Relaxed surfaces of FeGaRh2 (Fm-3m)

Miller indices refer to the conventional cell with roughly a = 6.0 Å. A slab's termination, or an adsorbate's site, needn't be the most stable one. Unless it was free, the lattice is the bulk crystal's, which may come from another functional.

A (110) slab (4 Fe, 4 Ga and 8 Rh atoms, net moment 17.6 μB), relaxed in r2SCAN:
16
Lattice="4.2337 0 0 0 5.9874 0 0 0 20.6906" pbc="T T F"
Ga 0 2.994 7.044
Fe 0 0 7.17
Rh 2.117 1.509 7.282
Rh 2.117 4.479 7.282
Ga 2.117 0 9.3
Rh 0 1.501 9.284
Fe 2.117 2.994 9.286
Rh 0 4.486 9.284
Fe 0 0 11.405
Rh 2.117 1.492 11.406
Ga 0 2.994 11.391
Rh 2.117 4.495 11.406
Rh 0 1.485 13.409
Rh 0 4.502 13.409
Fe 2.117 2.994 13.521
Ga 2.117 0 13.647

A (110) slab with O added as an adsorbate (8 Fe, 8 Ga, 1 O and 16 Rh atoms, net moment 35.4 μB), relaxed in r2SCAN with the first 16 atoms held:
33
Lattice="4.2337 5.9874 0 -4.2337 5.9874 0 0 0 20.6906" pbc="T T F"
Ga 0 2.994 5.794
Ga 0 8.981 5.794
Fe 0 0 5.92
Fe 0 5.987 5.92
Rh -2.117 4.479 6.032
Rh 2.117 4.479 6.032
Rh -2.117 7.496 6.032
Rh 2.117 7.496 6.032
Rh 0 1.501 8.034
Fe -2.117 2.994 8.036
Fe 2.117 2.994 8.036
Rh 0 4.486 8.034
Ga -2.117 5.987 8.05
Ga 2.117 5.987 8.05
Rh 0 7.489 8.034
Rh 0 10.473 8.034
Ga 0.006 2.999 10.14
Fe 4.231 5.986 10.149
Rh -2.113 7.483 10.148
Ga -0.011 8.981 10.133
Rh -2.114 4.492 10.157
Rh 2.116 4.503 10.157
Fe -0.002 5.981 10.159
Rh 2.116 7.478 10.155
Rh 0.023 1.476 12.144
Rh 0.001 7.485 12.149
Rh 0.097 10.477 12.147
Rh -0.072 4.493 12.176
Fe -2.096 2.984 12.274
Fe 2.117 2.998 12.328
Ga -2.1 6.007 12.377
Ga 2.158 6.069 12.454
O 1.713 4.461 13.407
